Relaxed structures: Fm-3m TiN(100) on Pna21 BeSiN2(100)

6 cells of TiN(100) on 2 of BeSiN2(100), with [011] along [010]; the film is strained by +4.1% and −4.1% in the plane and +0.1% along its normal. The learned potential PET-MAD placed the film on the substrate, for up to three pairs of terminations. DFT then relaxed up to 6 Å on each side of the interface, with the rest of the substrate held and the rest of the film rigid, and the same atoms of each slab alone.

The interface (28 Be, 92 N, 28 Si and 36 Ti atoms), relaxed in r2SCAN+rVV10:
184
Lattice="0 5.7387 0 -9.3444 0 0 0 0 43.2" pbc="T T F"
N -8.743 2.176 7.326
N -4.071 2.176 7.326
N -8.716 5.062 7.301
N -4.043 5.062 7.301
Si -7.122 2.17 7.534
Si -2.449 2.17 7.534
Be -7.171 5.041 7.523
Be -2.498 5.041 7.523
Be -9.326 0.682 7.944
Be -4.654 0.682 7.944
N -6.382 3.613 7.963
N -1.71 3.613 7.963
Si -9.295 3.678 8.001
Si -4.623 3.678 8.001
N -6.419 0.734 8.095
N -1.747 0.734 8.095
N -8.786 3.598 9.73
N -4.114 3.598 9.73
N -8.738 0.715 9.811
Si -7.014 0.709 9.78
N -4.066 0.715 9.811
Si -2.342 0.709 9.78
Be -7.041 3.599 9.841
Be -2.369 3.599 9.841
N -6.438 2.142 10.573
N -1.766 2.142 10.573
Be -9.33 2.16 10.557
Be -4.658 2.16 10.557
Si -9.322 5.018 10.575
N -6.407 5.03 10.55
Si -4.65 5.018 10.575
N -1.735 5.03 10.55
N -8.754 2.169 12.249
Si -7.006 2.152 12.221
N -4.082 2.169 12.249
Si -2.333 2.152 12.221
N -8.78 5.003 12.221
Be -7.007 5.02 12.233
N -4.108 5.003 12.221
Be -2.335 5.02 12.233
N -6.418 3.57 13.037
N -1.746 3.57 13.037
Be -9.343 0.719 13.053
N -6.444 0.735 13.065
Be -4.671 0.719 13.053
N -1.772 0.735 13.065
Si -9.342 3.587 13.065
Si -4.669 3.587 13.065
N -8.754 0.701 14.734
Si -7.006 0.718 14.706
N -4.082 0.701 14.734
Si -2.333 0.718 14.706
N -8.78 3.605 14.706
Be -7.007 3.588 14.718
N -4.108 3.605 14.706
Be -2.335 3.588 14.718
Be -9.343 2.151 15.538
Be -4.671 2.151 15.538
Si -9.342 5.021 15.55
N -6.418 5.038 15.522
Si -4.669 5.021 15.55
N -1.746 5.038 15.522
N -6.444 2.134 15.55
N -1.772 2.134 15.55
N -8.754 2.169 17.219
Si -7.006 2.152 17.191
N -4.082 2.169 17.219
Si -2.333 2.152 17.191
N -8.78 5.003 17.19
Be -7.007 5.02 17.202
N -4.108 5.003 17.19
Be -2.335 5.02 17.202
Be -9.343 0.719 18.023
N -6.444 0.735 18.035
Be -4.671 0.719 18.023
N -1.772 0.735 18.035
Si -9.342 3.587 18.035
N -6.418 3.57 18.006
Si -4.669 3.587 18.035
N -1.746 3.57 18.006
N -8.754 0.698 19.7
Si -7.003 0.725 19.691
N -4.085 0.729 19.689
Si -2.329 0.724 19.676
N -8.773 3.59 19.678
Be -7.003 3.58 19.71
N -4.105 3.611 19.667
Be -2.328 3.586 19.689
N -1.773 2.134 20.531
Be -9.34 2.153 20.495
Be -4.691 2.194 20.499
Si -9.334 5.005 20.501
N -6.423 5.034 20.496
Si -4.682 5.036 20.463
N -1.735 5.034 20.475
N -6.451 2.133 20.565
N -4.082 5.097 22.075
N -8.752 2.148 22.209
Si -2.35 2.151 22.192
N -4.083 2.267 22.215
N -8.791 5.028 22.17
Be -2.341 5.033 22.166
Si -6.975 2.119 22.266
Be -6.99 5.031 22.282
Be -0.196 0.732 22.616
Be -4.732 0.799 22.663
N -6.324 0.706 23.048
N -1.818 0.711 23.001
N -6.35 3.562 23.018
N -1.809 3.58 22.967
Si -4.631 3.758 23.008
Si -0.042 3.601 23.065
N -4.271 4.341 24.672
Ti -2.433 0.573 25.002
Ti -6.003 0.554 25.099
N -4.203 1.613 25.213
Ti -2.508 3.409 25.218
Ti -6.041 3.399 25.276
N -7.425 1.915 25.359
N -1.07 1.926 25.377
N -7.409 4.81 25.395
N -1.102 4.822 25.4
Ti -8.907 0.448 25.546
Ti -8.899 3.329 25.487
Ti -4.237 1.84 27.273
N -2.729 3.33 27.329
N -5.787 0.448 27.366
N -2.709 0.448 27.382
N -5.771 3.327 27.353
N -8.922 0.466 27.475
Ti -7.297 1.91 27.487
Ti -1.206 1.913 27.476
N -8.93 3.338 27.508
Ti -7.311 4.757 27.491
Ti -4.246 4.752 27.463
Ti -1.2 4.757 27.469
Ti -8.925 0.466 29.526
Ti -5.797 0.468 29.512
Ti -2.704 0.467 29.531
N -4.249 1.892 29.514
Ti -8.931 3.335 29.544
Ti -5.8 3.319 29.484
Ti -2.705 3.319 29.483
N -4.252 4.765 29.515
N -7.366 1.894 29.574
N -1.141 1.893 29.572
N -7.359 4.769 29.574
N -1.147 4.769 29.567
N -8.923 0.461 31.634
N -5.808 0.461 31.634
N -2.693 0.461 31.634
N -8.923 3.33 31.634
N -5.808 3.33 31.634
N -2.693 3.33 31.634
Ti -7.368 1.896 31.66
Ti -4.254 1.896 31.66
Ti -1.139 1.896 31.66
Ti -7.368 4.766 31.66
Ti -4.254 4.766 31.66
Ti -1.139 4.766 31.66
Ti -8.925 0.46 33.742
Ti -5.81 0.46 33.742
Ti -2.695 0.46 33.742
Ti -8.925 3.33 33.742
Ti -5.81 3.33 33.742
Ti -2.695 3.33 33.742
N -7.365 1.895 33.761
N -4.25 1.895 33.761
N -1.136 1.895 33.761
N -7.365 4.764 33.761
N -4.25 4.764 33.761
N -1.136 4.764 33.761
Ti -7.365 1.895 35.74
Ti -4.251 1.895 35.74
Ti -1.136 1.895 35.74
Ti -7.365 4.764 35.74
Ti -4.251 4.764 35.74
Ti -1.136 4.764 35.74
N -8.921 0.461 35.917
N -5.806 0.461 35.917
N -2.691 0.461 35.917
N -8.921 3.331 35.917
N -5.806 3.331 35.917
N -2.691 3.331 35.917

The strained slab of Fm-3m TiN(100) alone (36 N and 36 Ti atoms), relaxed in r2SCAN+rVV10:
72
Lattice="0 5.7387 0 -9.3444 0 0 0 0 24" pbc="T T F"
N -7.373 1.917 6.688
N -4.258 1.917 6.688
N -1.143 1.917 6.688
N -7.373 4.786 6.688
N -4.258 4.786 6.688
N -1.143 4.786 6.688
Ti -8.931 0.482 6.856
Ti -5.816 0.482 6.856
Ti -2.701 0.482 6.856
Ti -8.93 3.351 6.856
Ti -5.816 3.351 6.856
Ti -2.7 3.352 6.856
N -8.93 0.482 8.827
N -5.815 0.482 8.827
N -2.701 0.482 8.827
N -8.93 3.352 8.827
N -5.816 3.352 8.827
N -2.701 3.352 8.827
Ti -7.373 1.917 8.859
Ti -4.258 1.917 8.859
Ti -1.143 1.917 8.859
Ti -7.373 4.786 8.859
Ti -4.258 4.786 8.859
Ti -1.143 4.786 8.859
Ti -8.93 0.482 10.918
Ti -5.816 0.482 10.918
Ti -2.7 0.482 10.918
Ti -8.93 3.352 10.918
Ti -5.815 3.352 10.918
Ti -2.701 3.352 10.918
N -7.372 1.917 10.973
N -4.258 1.917 10.973
N -1.143 1.917 10.973
N -7.372 4.786 10.973
N -4.258 4.787 10.973
N -1.143 4.786 10.973
N -8.928 0.482 13.043
N -5.814 0.482 13.043
N -2.699 0.482 13.043
N -8.928 3.352 13.043
N -5.814 3.352 13.043
N -2.699 3.352 13.043
Ti -7.374 1.918 13.069
Ti -4.259 1.918 13.069
Ti -1.144 1.918 13.069
Ti -7.374 4.787 13.069
Ti -4.259 4.787 13.069
Ti -1.144 4.787 13.069
Ti -8.93 0.482 15.151
Ti -5.816 0.482 15.151
Ti -2.701 0.482 15.151
N -7.371 1.917 15.17
N -4.256 1.917 15.17
N -1.141 1.917 15.17
Ti -8.93 3.351 15.151
Ti -5.816 3.351 15.151
Ti -2.701 3.351 15.151
N -7.371 4.786 15.17
N -4.256 4.786 15.17
N -1.141 4.786 15.17
Ti -7.371 1.916 17.149
Ti -4.256 1.916 17.149
Ti -1.141 1.916 17.149
Ti -7.371 4.786 17.149
Ti -4.256 4.786 17.149
Ti -1.141 4.786 17.149
N -8.926 0.483 17.326
N -5.812 0.483 17.326
N -2.697 0.483 17.326
N -8.926 3.352 17.326
N -5.812 3.352 17.326
N -2.697 3.352 17.326
